Relaxed crystal structures

ZrAsTe (Immm), relaxed in r2SCAN:
{"group": "Immm", "cell": {"a": 3.776, "b": 5.709, "c": 13.434}, "sites": [["Zr", "4i", 0, 0, 0.375], ["As", "4g", 0, 0.2837, 0], ["Te", "4j", 0.5, 0, 0.2043]]}

RhSbAs (P21/c), relaxed in r2SCAN:
{"group": "P2_1/c", "cell": {"a": 6.384, "b": 6.352, "c": 6.433, "beta": 114.83}, "sites": [["Rh", "4e", 0.2152, 0.008, 0.2062], ["Sb", "4e", 0.3445, 0.6285, 0.134], ["As", "4e", 0.1524, 0.1368, 0.8252]]}
